Relaxed structures from a DFT study of Mn on Ga's site at the P core of the 30° Shockley partial in GaP (F-43m)

They can include metastable forms and reference structures, such as a clean host or a free molecule. Learned potentials proposed many of the starting structures, and made any amorphous part.

The defect in the dipole's cell (Ga287MnP288, charge -1, net moment 5 μB), relaxed in r2SCAN:
576
Lattice="20.6184 -18.908 0.9328 19.5518 18.908 -0.8187 0 0 15.4207" pbc="T T T"
P 12.014 9.044 -0.342
Ga 27.621 9.833 -0.276
P 16.534 5.897 -0.174
Ga 25.44 6.673 -0.197
P 18.739 9.032 -0.156
P 25.411 9.029 -0.201
Ga 14.259 9.823 -0.222
Ga 20.966 9.813 -0.15
P 14.286 12.19 -0.197
P 21.069 2.743 -0.066
Ga 16.594 3.54 -0.11
Ga 23.285 3.53 -0.091
P 23.222 5.888 -0.144
Ga 18.764 6.674 -0.143
P 20.967 12.17 -0.117
Ga 16.529 12.97 -0.125
Ga 23.187 12.955 -0.144
P 23.207 15.306 -0.074
Ga 14.634 0.398 0.04
Ga 21.177 0.385 0.045
P 16.593 15.331 -0.042
Ga 18.836 16.133 -0.016
P 12.489 -0.439 0.116
Ga 25.826 -2.746 0.23
Ga 12.486 -2.804 0.266
P 28.168 -6.669 0.39
Ga 10.316 -6.063 0.438
P 10.347 -3.756 0.436
P 30.425 -3.448 0.389
Ga 30.407 -5.835 0.481
P 8.069 -6.737 0.571
Ga 5.857 -2.794 0.664
Ga 32.694 -2.701 0.827
P 5.934 -0.46 0.816
Ga 3.804 0.393 0.925
P 39.643 -0.408 1.063
Ga 37.442 0.395 1.12
P 32.868 -0.355 1.229
P 4.083 2.753 1.171
Ga 6.364 3.518 1.283
P 6.39 5.897 1.33
Ga 33.166 3.602 1.441
P 9.225 -0.596 1.531
P 33.202 5.952 1.476
Ga 8.64 6.662 1.507
P 10.98 2.695 1.64
P 30.953 2.885 1.608
Ga 28.759 6.73 1.61
P 28.744 9.075 1.63
Ga 10.894 9.862 1.56
Ga 13.2 3.529 1.734
P 13.162 5.894 1.661
P 26.56 5.901 1.723
Ga 15.398 6.678 1.739
P 15.386 9.041 1.718
Ga 24.302 9.816 1.736
P 17.722 2.748 1.841
P 24.405 2.747 1.839
Ga 26.615 3.54 1.776
P 19.884 5.889 1.793
Ga 22.108 6.672 1.784
P 22.081 9.03 1.773
Ga 17.622 9.821 1.77
P 17.638 12.183 1.804
P 24.299 12.171 1.765
Ga 19.869 12.971 1.822
P 28.886 -0.391 1.882
Ga 24.533 0.388 1.937
Ga 19.945 3.531 1.85
P 19.921 15.331 1.903
Ga 22.152 16.134 1.885
P 15.647 -0.397 2.028
P 22.321 -0.403 1.973
Ga 11.296 0.354 1.961
Ga 17.857 0.392 1.99
P 18.014 -16.143 2.123
Ga 20.241 -15.349 2.095
P 20.232 -3.544 2.106
Ga 15.771 -2.756 2.128
Ga 22.455 -2.76 2.11
P 20.3 -12.986 2.168
Ga 15.865 -12.183 2.222
Ga 22.535 -12.203 2.183
P 15.868 -9.826 2.243
P 22.552 -9.838 2.206
Ga 18.089 -9.045 2.203
P 18.066 -6.686 2.185
P 24.778 -6.689 2.222
Ga 20.29 -5.903 2.172
P 13.567 -3.558 2.213
P 26.972 -3.535 2.199
Ga 29.205 -2.709 2.239
Ga 30.94 0.627 2.241
Ga 24.788 -9.053 2.251
Ga 13.608 -5.917 2.257
Ga 27.014 -5.897 2.291
Ga 9.187 -2.858 2.27
P 29.281 -9.862 2.394
Ga 11.419 -9.073 2.368
P 11.402 -6.725 2.392
P 31.534 -6.664 2.443
Ga 6.959 -5.935 2.511
P 6.969 -3.591 2.56
Ga 33.786 -5.91 2.653
P 33.839 -3.547 2.736
Mn 7.266 0.387 2.662
Ga 36.106 -2.777 2.827
P 2.745 -0.408 2.865
Ga 0.55 0.398 2.917
P 36.338 -0.418 3.029
Ga 34.146 0.362 3.126
P 7.521 2.742 3.214
P 34.25 2.753 3.326
Ga 32.098 6.721 3.423
Ga 9.759 3.476 3.484
Ga 29.887 3.695 3.547
P 9.791 5.863 3.465
P 29.859 6.018 3.538
P 12.021 9.057 3.514
Ga 12.019 6.68 3.563
Ga 14.261 9.835 3.634
Ga 27.633 9.839 3.574
P 14.345 2.744 3.703
P 27.727 2.757 3.697
Ga 16.581 3.528 3.749
P 16.527 5.889 3.683
P 23.229 5.891 3.709
Ga 18.759 6.672 3.713
Ga 25.447 6.683 3.655
P 18.74 9.032 3.699
P 25.418 9.04 3.652
Ga 20.969 9.819 3.705
P 14.281 12.201 3.661
P 20.98 12.179 3.738
Ga 16.523 12.974 3.734
Ga 23.205 12.972 3.709
Ga 27.801 0.374 3.826
P 21.074 2.745 3.786
Ga 23.288 3.532 3.761
P 16.578 15.335 3.824
P 23.256 15.331 3.783
Ga 18.818 16.133 3.843
P 19.002 -0.402 3.908
P 25.604 -0.405 3.903
Ga 14.46 0.392 3.924
Ga 21.208 0.388 3.89
P 21.341 -16.141 4.016
Ga 23.588 -15.355 4.031
Ga 19.111 -2.759 4.024
P 12.219 -0.415 4.022
Ga 16.907 -15.35 4.067
P 16.964 -12.985 4.133
P 23.648 -12.987 4.112
Ga 19.188 -12.198 4.103
P 19.201 -9.834 4.128
Ga 21.43 -9.051 4.129
P 21.411 -6.69 4.109
Ga 16.952 -5.906 4.113
Ga 23.643 -5.908 4.134
P 16.899 -3.548 4.051
P 23.587 -3.549 4.06
Ga 12.429 -2.767 4.128
Ga 25.816 -2.755 4.093
Ga 25.892 -12.202 4.178
P 25.917 -9.831 4.192
Ga 14.759 -9.05 4.182
P 14.737 -6.696 4.169
P 28.172 -6.665 4.244
P 30.441 -3.443 4.239
P 12.547 -9.845 4.263
Ga 28.161 -9.045 4.296
Ga 10.255 -5.889 4.304
Ga 30.413 -5.832 4.334
P 10.21 -3.5 4.302
P 8.06 -6.718 4.421
Ga 5.926 -2.753 4.549
Ga 32.732 -2.732 4.669
P 6.145 -0.406 4.672
Ga 31.009 0.624 4.722
Ga 3.94 0.389 4.78
P 39.583 -0.406 4.933
Ga 37.384 0.397 5.002
P 4.099 2.763 5.017
P 33.059 -0.412 5.074
Ga 6.361 3.563 5.078
P 6.391 5.925 5.189
Ga 33.187 3.607 5.276
P 33.21 5.955 5.331
P 30.99 2.869 5.425
Ga 8.645 6.67 5.352
Ga 10.895 9.867 5.415
P 10.939 2.683 5.505
P 13.151 5.879 5.52
Ga 28.755 6.737 5.488
P 28.742 9.08 5.491
Ga 13.185 3.507 5.6
Ga 26.606 3.544 5.612
P 19.885 5.888 5.646
P 26.556 5.905 5.577
Ga 15.391 6.669 5.595
Ga 22.109 6.67 5.636
P 15.383 9.034 5.571
P 22.079 9.027 5.628
Ga 17.62 9.817 5.624
Ga 24.3 9.809 5.591
P 24.29 12.163 5.625
P 29.064 -0.341 5.727
P 17.727 2.747 5.692
P 24.398 2.747 5.695
Ga 19.949 3.53 5.703
P 17.639 12.178 5.656
Ga 19.871 12.97 5.672
P 19.923 15.33 5.749
Ga 22.151 16.139 5.724
P 15.666 -0.404 5.822
P 22.3 -0.406 5.843
Ga 17.87 0.391 5.809
Ga 24.502 0.388 5.817
P 18 -16.142 5.982
Ga 20.23 -15.346 5.95
P 20.296 -12.983 6.023
Ga 22.53 -12.195 6.036
P 18.066 -6.686 6.045
Ga 20.289 -5.905 6.03
P 13.572 -3.566 6.033
P 20.229 -3.546 5.966
Ga 15.774 -2.762 5.966
Ga 22.451 -2.762 5.968
Ga 11.157 0.37 6.028
Ga 15.872 -12.181 6.075
P 15.871 -9.825 6.102
P 22.552 -9.831 6.061
Ga 18.091 -9.045 6.061
Ga 24.79 -9.046 6.108
P 24.785 -6.68 6.077
Ga 13.614 -5.923 6.096
Ga 27.024 -5.884 6.145
P 26.995 -3.517 6.051
Ga 29.234 -2.677 6.088
Ga 11.419 -9.076 6.188
P 11.405 -6.728 6.178
P 29.283 -9.856 6.25
P 31.531 -6.661 6.302
Ga 6.953 -5.968 6.375
Ga 9.152 -2.879 6.359
Ga 33.782 -5.906 6.518
P 6.948 -3.626 6.452
P 33.827 -3.543 6.615
Ga 36.089 -2.765 6.695
P 2.742 -0.398 6.668
Ga 0.55 0.404 6.737
Ga 7.039 0.397 6.695
P 36.269 -0.401 6.926
Ga 34.06 0.42 7.048
P 7.453 2.733 7.033
P 9.136 -0.588 7.056
P 34.238 2.785 7.192
P 9.764 5.847 7.322
Ga 32.091 6.725 7.275
Ga 9.745 3.458 7.351
Ga 29.894 3.591 7.381
P 29.875 5.949 7.383
Ga 12.005 6.666 7.418
P 12.014 9.046 7.369
Ga 27.623 9.828 7.432
P 27.709 2.773 7.541
P 16.533 5.897 7.537
Ga 25.44 6.672 7.513
P 25.412 9.028 7.509
Ga 14.259 9.824 7.488
P 14.285 12.19 7.514
Ga 27.878 0.42 7.619
P 14.371 2.743 7.555
P 21.069 2.742 7.643
Ga 16.595 3.539 7.6
Ga 23.286 3.53 7.619
P 23.222 5.887 7.566
Ga 18.764 6.675 7.568
P 18.74 9.034 7.555
Ga 20.968 9.816 7.56
P 20.97 12.175 7.594
Ga 16.528 12.97 7.586
Ga 23.192 12.962 7.565
P 23.212 15.319 7.638
P 25.664 -0.393 7.73
P 16.591 15.331 7.67
Ga 18.833 16.133 7.695
P 12.462 -0.441 7.834
P 18.964 -0.4 7.769
Ga 14.618 0.396 7.755
Ga 21.177 0.384 7.753
P 21.341 -16.137 7.864
Ga 16.906 -15.346 7.929
Ga 23.586 -15.344 7.87
P 16.883 -3.544 7.907
P 23.596 -3.543 7.913
Ga 19.099 -2.758 7.879
Ga 25.827 -2.746 7.941
P 16.964 -12.982 7.991
P 23.646 -12.98 7.963
Ga 19.188 -12.197 7.96
Ga 25.888 -12.196 8.036
P 19.204 -9.834 7.984
Ga 14.749 -9.05 8.037
Ga 21.432 -9.05 7.986
P 14.724 -6.692 8.025
P 21.416 -6.688 7.964
Ga 16.942 -5.904 7.969
Ga 23.648 -5.903 7.989
Ga 12.489 -2.807 7.977
P 12.528 -9.827 8.116
P 25.915 -9.828 8.052
P 28.168 -6.666 8.102
P 10.343 -3.743 8.149
P 30.426 -3.447 8.1
Ga 28.16 -9.046 8.152
Ga 10.315 -6.057 8.151
Ga 30.408 -5.833 8.193
P 8.071 -6.741 8.277
Ga 5.866 -2.789 8.397
Ga 32.694 -2.7 8.537
P 5.901 -0.415 8.564
Ga 3.753 0.419 8.65
P 39.632 -0.407 8.78
Ga 37.434 0.396 8.834
P 32.867 -0.355 8.939
P 4.059 2.771 8.877
Ga 6.332 3.539 8.947
P 6.383 5.905 9.043
Ga 33.166 3.602 9.151
P 33.202 5.951 9.185
Ga 8.638 6.66 9.216
P 9.209 -0.603 9.321
P 10.983 2.696 9.339
P 30.953 2.886 9.318
Ga 28.76 6.726 9.318
P 28.746 9.07 9.337
Ga 10.893 9.859 9.271
Ga 13.209 3.528 9.444
P 13.16 5.891 9.371
P 26.56 5.9 9.432
Ga 15.398 6.676 9.45
P 15.385 9.039 9.429
Ga 24.302 9.812 9.446
P 24.405 2.746 9.549
Ga 26.615 3.538 9.486
P 19.884 5.888 9.503
Ga 22.108 6.671 9.494
P 22.08 9.029 9.484
Ga 17.621 9.821 9.48
P 17.637 12.182 9.515
P 24.296 12.167 9.475
Ga 19.868 12.97 9.533
P 28.886 -0.391 9.592
Ga 24.534 0.388 9.646
P 17.723 2.747 9.55
Ga 19.946 3.53 9.56
P 19.918 15.33 9.614
Ga 22.147 16.13 9.596
P 15.65 -0.401 9.733
P 22.322 -0.404 9.681
Ga 11.301 0.37 9.693
Ga 17.859 0.391 9.697
P 18.011 -16.142 9.835
Ga 20.237 -15.346 9.805
P 20.232 -3.545 9.815
Ga 15.776 -2.759 9.836
Ga 22.456 -2.76 9.819
P 20.297 -12.983 9.88
Ga 15.866 -12.184 9.932
Ga 22.53 -12.199 9.894
P 22.55 -9.835 9.919
Ga 18.09 -9.046 9.913
P 18.067 -6.687 9.895
P 24.776 -6.686 9.935
Ga 20.29 -5.904 9.882
P 13.573 -3.564 9.92
P 26.972 -3.535 9.91
P 15.869 -9.827 9.953
Ga 24.785 -9.049 9.967
Ga 13.613 -5.923 9.965
Ga 27.014 -5.896 10.003
Ga 9.19 -2.893 10.004
Ga 29.205 -2.709 9.95
Ga 30.939 0.627 9.951
P 29.279 -9.864 10.107
Ga 11.421 -9.079 10.074
P 11.407 -6.732 10.096
P 31.532 -6.667 10.155
Ga 6.96 -5.963 10.218
P 6.975 -3.614 10.269
Ga 33.785 -5.911 10.364
P 33.837 -3.549 10.447
Ga 7.21 0.386 10.355
Ga 36.103 -2.778 10.538
P 2.726 -0.409 10.582
Ga 0.531 0.401 10.635
P 36.332 -0.418 10.742
Ga 34.141 0.362 10.838
P 7.5 2.707 10.865
P 34.249 2.754 11.037
Ga 32.099 6.718 11.133
Ga 9.78 3.439 11.198
P 9.774 5.833 11.175
P 29.859 6.018 11.248
P 12.014 9.043 11.225
Ga 29.887 3.695 11.258
Ga 12.01 6.661 11.274
Ga 14.256 9.827 11.345
Ga 27.635 9.828 11.283
P 14.35 2.741 11.413
P 27.727 2.757 11.407
P 16.527 5.889 11.393
P 23.229 5.89 11.419
Ga 18.76 6.672 11.424
Ga 25.447 6.681 11.365
P 18.74 9.032 11.409
P 25.417 9.036 11.362
Ga 20.97 9.818 11.415
P 14.277 12.195 11.371
P 20.981 12.18 11.448
Ga 16.52 12.97 11.445
Ga 23.207 12.969 11.421
Ga 27.8 0.374 11.536
P 21.074 2.744 11.496
Ga 16.586 3.528 11.459
Ga 23.288 3.531 11.471
P 16.574 15.331 11.534
P 23.258 15.332 11.491
P 19.005 -0.402 11.615
P 25.603 -0.404 11.614
Ga 14.476 0.389 11.632
Ga 21.21 0.387 11.599
Ga 18.813 16.13 11.555
P 21.334 -16.139 11.728
Ga 23.578 -15.347 11.746
Ga 19.113 -2.76 11.734
P 12.24 -0.423 11.73
Ga 16.905 -15.349 11.779
P 16.963 -12.984 11.845
P 23.643 -12.983 11.826
Ga 19.186 -12.197 11.815
P 19.199 -9.833 11.84
Ga 21.428 -9.051 11.842
P 21.41 -6.689 11.82
Ga 16.953 -5.907 11.823
Ga 23.641 -5.906 11.847
P 16.901 -3.549 11.761
P 23.585 -3.547 11.772
Ga 12.441 -2.777 11.836
Ga 25.816 -2.754 11.804
Ga 25.887 -12.205 11.895
P 25.916 -9.834 11.906
Ga 14.76 -9.052 11.892
P 14.739 -6.698 11.879
P 30.44 -3.445 11.95
P 12.548 -9.848 11.972
Ga 28.16 -9.048 12.008
P 28.171 -6.667 11.956
Ga 10.265 -5.912 12.012
Ga 30.412 -5.834 12.045
P 10.228 -3.528 12.014
P 8.065 -6.73 12.129
Ga 5.94 -2.792 12.246
P 6.187 -0.428 12.344
Ga 32.73 -2.733 12.38
Ga 31.008 0.624 12.433
Ga 3.942 0.387 12.472
P 39.572 -0.409 12.647
Ga 37.376 0.398 12.714
P 4.095 2.753 12.724
P 33.057 -0.413 12.786
Ga 6.358 3.517 12.803
P 6.396 5.891 12.888
Ga 33.186 3.608 12.988
P 33.209 5.956 13.043
P 30.989 2.87 13.136
Ga 8.645 6.656 13.068
Ga 10.893 9.86 13.126
P 10.946 2.669 13.22
P 13.149 5.875 13.231
Ga 28.755 6.736 13.2
P 28.742 9.079 13.204
Ga 13.19 3.504 13.309
Ga 26.606 3.544 13.323
P 26.555 5.904 13.288
Ga 15.39 6.667 13.305
Ga 22.109 6.669 13.346
P 15.382 9.032 13.282
P 22.078 9.026 13.338
Ga 17.619 9.815 13.334
Ga 24.299 9.806 13.301
P 24.29 12.158 13.336
P 29.063 -0.341 13.438
P 17.728 2.747 13.403
P 24.398 2.747 13.406
Ga 19.95 3.53 13.413
P 19.886 5.888 13.356
P 17.638 12.177 13.366
Ga 19.87 12.968 13.383
Ga 22.153 16.135 13.437
P 15.679 -0.405 13.529
Ga 17.879 0.391 13.517
Ga 24.502 0.388 13.528
P 19.924 15.328 13.457
P 22.299 -0.405 13.554
P 17.999 -16.141 13.694
Ga 20.229 -15.345 13.667
P 20.294 -12.982 13.736
Ga 20.288 -5.904 13.742
P 13.576 -3.569 13.746
P 20.228 -3.545 13.678
Ga 15.778 -2.763 13.677
Ga 22.45 -2.761 13.68
Ga 11.18 0.351 13.728
Ga 15.87 -12.18 13.787
Ga 22.528 -12.196 13.753
P 15.869 -9.824 13.814
P 22.552 -9.832 13.773
Ga 18.09 -9.044 13.773
Ga 24.789 -9.047 13.821
P 18.065 -6.685 13.757
P 24.784 -6.681 13.788
Ga 13.616 -5.926 13.807
P 26.994 -3.518 13.762
Ga 29.233 -2.677 13.798
Ga 11.421 -9.083 13.899
P 11.41 -6.738 13.89
Ga 27.024 -5.885 13.856
P 29.281 -9.868 13.959
P 31.53 -6.666 14.011
Ga 6.955 -5.98 14.081
Ga 9.166 -2.903 14.057
Ga 33.78 -5.909 14.229
P 6.957 -3.643 14.154
P 33.826 -3.545 14.325
Ga 36.088 -2.766 14.406
P 2.756 -0.404 14.367
Ga 0.56 0.401 14.437
Ga 7.083 0.378 14.404
P 36.267 -0.402 14.639
P 9.179 -0.617 14.707
Ga 34.058 0.42 14.76
P 7.465 2.716 14.753
P 34.237 2.785 14.904
P 9.766 5.84 15.034
Ga 32.09 6.726 14.988
Ga 9.755 3.448 15.072
Ga 29.893 3.592 15.093
P 29.874 5.95 15.095
Ga 12.005 6.664 15.131
Ga 27.877 0.42 15.33
P 14.372 2.744 15.268
P 27.709 2.773 15.252
P 25.664 -0.393 15.44
P 18.964 -0.399 15.482
P 21.348 -16.141 15.574
Ga 23.597 -15.357 15.599
Ga 16.906 -15.346 15.641
P 16.882 -3.543 15.621
P 23.595 -3.542 15.623
Ga 19.098 -2.757 15.591
P 16.963 -12.982 15.703
P 23.65 -12.99 15.672
Ga 19.187 -12.197 15.673
Ga 25.895 -12.215 15.745
P 19.203 -9.833 15.695
Ga 14.748 -9.048 15.749
Ga 21.432 -9.05 15.697
P 14.722 -6.69 15.739
P 21.416 -6.688 15.675
Ga 16.94 -5.902 15.681
Ga 23.647 -5.903 15.699
P 12.527 -9.826 15.83
P 25.917 -9.841 15.756
Ga 28.159 -9.05 15.861
